Relaxed crystal structures

CdIn2Se4 (P-42m), relaxed in HSE06+D3:
{"group": "P-42m", "cell": {"a": 5.733, "c": 5.884}, "sites": [["Cd", "1a", 0, 0, 0], ["In", "2f", 0.5, 0, 0.5], ["Se", "4n", 0.2769, 0.2769, 0.2304]]}

Ba2BiInSe5 (Cmc21), relaxed in HSE06+D3:
{"group": "Cmc2_1", "cell": {"a": 4.266, "b": 18.8, "c": 13.012}, "sites": [["Ba", "4a", 0, 0.6291, 0.181], ["Ba", "4a", 0, 0.3868, 0.3069], ["In", "4a", 0, 0.9418, 0.0501], ["Bi", "4a", 0, 0.2834, -0.0285], ["Se", "4a", 0, 0.8117, 0.1293], ["Se", "4a", 0, 0.7844, 0.8251], ["Se", "4a", 0, 0.1402, -0.0082], ["Se", "4a", 0, 0.4547, 0.937], ["Se", "4a", 0, 0.0046, 0.2222]]}

HgIn2Se4 (I-4), relaxed in HSE06+D3:
{"group": "I-4", "cell": {"a": 5.802, "c": 11.435}, "sites": [["Hg", "2a", 0, 0, 0], ["In", "2b", 0, 0, 0.5], ["In", "2c", 0, 0.5, 0.25], ["Se", "8g", 0.2807, 0.2295, 0.14]]}

BiInTeSe2 (R3m), relaxed in HSE06+D3:
{"group": "R3m", "cell": {"a": 4.056, "c": 28.39}, "sites": [["Bi", "3a", 0, 0, 0.4019], ["In", "3a", 0, 0, 0.6062], ["Se", "3a", 0, 0, -0.0013], ["Te", "3a", 0, 0, 0.7989], ["Se", "3a", 0, 0, 0.2267]]}

BiInTeSe2 (P3m1), relaxed in HSE06+D3:
{"group": "P3m1", "cell": {"a": 4.045, "c": 9.656}, "sites": [["Bi", "1b", "1/3", "2/3", 0.2068], ["In", "1c", "2/3", "1/3", 0.8261], ["Se", "1a", 0, 0, 0.0013], ["Te", "1c", "2/3", "1/3", 0.3949], ["Se", "1b", "1/3", "2/3", 0.6905]]}

BiInSe2S (R3m), relaxed in HSE06+D3:
{"group": "R3m", "cell": {"a": 3.952, "c": 27.335}, "sites": [["Bi", "3a", 0, 0, 0.4015], ["In", "3a", 0, 0, 0.6068], ["S", "3a", 0, 0, -0.0002], ["Se", "3a", 0, 0, 0.7933], ["Se", "3a", 0, 0, 0.2251]]}

BiInTeSe2 (R3m), relaxed in r2SCAN:
{"group": "R3m", "cell": {"a": 4.162, "c": 30.249}, "sites": [["Bi", "3a", 0, 0, 0.4064], ["In", "3a", 0, 0, 0.6019], ["Te", "3a", 0, 0, 0.0009], ["Se", "3a", 0, 0, 0.7904], ["Se", "3a", 0, 0, 0.2269]]}

PbBiInSe3 (P3m1), relaxed in r2SCAN:
{"group": "P3m1", "cell": {"a": 4.302, "c": 10.911}, "sites": [["Bi", "1a", 0, 0, 0], ["Se", "1b", "1/3", "2/3", 0.1544], ["Pb", "1c", "2/3", "1/3", 0.3436], ["Se", "1a", 0, 0, 0.4936], ["In", "1b", "1/3", "2/3", 0.6663], ["Se", "1c", "2/3", "1/3", 0.8508]]}

Bi2In2TeSe5 (R3m), relaxed in HSE06+D3:
{"group": "R3m", "cell": {"a": 4.034, "c": 56.073}, "sites": [["Bi", "3a", 0, 0, 0.7022], ["Bi", "3a", 0, 0, 0.206], ["In", "3a", 0, 0, 0.3032], ["In", "3a", 0, 0, 0.8069], ["Te", "3a", 0, 0, 0.4013], ["Se", "3a", 0, 0, 0.0003], ["Se", "3a", 0, 0, 0.6134], ["Se", "3a", 0, 0, 0.504], ["Se", "3a", 0, 0, 0.9003], ["Se", "3a", 0, 0, 0.117]]}

BiInTeSe2 (P63mc), no spin, relaxed in HSE06+D3:
{"group": "P6_3mc", "cell": {"a": 4.053, "c": 19.138}, "sites": [["Bi", "2b", "1/3", "2/3", 0.604], ["In", "2a", 0, 0, 0.9127], ["Te", "2a", 0, 0, 0.1984], ["Se", "2b", "1/3", "2/3", 0.0007], ["Se", "2b", "1/3", "2/3", 0.3444]]}

BiInTeSe2 (P63mc), relaxed in HSE06+D3:
{"group": "P6_3mc", "cell": {"a": 4.05, "c": 19.205}, "sites": [["Bi", "2a", 0, 0, 0.104], ["In", "2b", "1/3", "2/3", 0.4132], ["Te", "2b", "1/3", "2/3", 0.6985], ["Se", "2b", "1/3", "2/3", 0.0013], ["Se", "2a", 0, 0, 0.3455]]}

Ba2InSbSe5 (Cmc21), relaxed in HSE06+D3:
{"group": "Cmc2_1", "cell": {"a": 4.241, "b": 18.738, "c": 12.951}, "sites": [["Ba", "4a", 0, 0.6297, 0.181], ["Ba", "4a", 0, 0.3863, 0.3019], ["In", "4a", 0, 0.9391, 0.0439], ["Sb", "4a", 0, 0.2824, 0.9692], ["Se", "4a", 0, 0.8096, 0.1256], ["Se", "4a", 0, 0.7838, 0.8282], ["Se", "4a", 0, 0.1448, 0.9897], ["Se", "4a", 0, 0.4561, 0.9313], ["Se", "4a", 0, 0.0038, 0.216]]}

BiInSe3 (R-3m), no spin, relaxed in HSE06+D3:
{"group": "R-3m", "cell": {"a": 4.007, "c": 55.485}, "sites": [["Bi", "6c", 0, 0, 0.4484], ["In", "6c", 0, 0, 0.0481], ["Se", "6c", 0, 0, 0.7467], ["Se", "6c", 0, 0, 0.1436], ["Se", "6c", 0, 0, 0.3584]]}

BiInSe3 (R3m), relaxed in HSE06+D3:
{"group": "R3m", "cell": {"a": 4.117, "c": 28.687}, "sites": [["Bi", "3a", 0, 0, 0.7187], ["In", "3a", 0, 0, 0.5344], ["Se", "3a", 0, 0, -0.0021], ["Se", "3a", 0, 0, 0.447], ["Se", "3a", 0, 0, 0.24]]}

BiInSe3 (P21/m), relaxed in HSE06+D3:
{"group": "P2_1/m", "cell": {"a": 6.957, "b": 3.985, "c": 9.574, "beta": 104.08}, "sites": [["Bi", "2e", 0.1513, 0.75, 0.1989], ["In", "2e", 0.6458, 0.25, 0.1978], ["Se", "2e", 0.7254, 0.75, 0.0086], ["Se", "2e", 0.5409, 0.75, 0.3521], ["Se", "2e", 0.0267, 0.25, 0.3575]]}
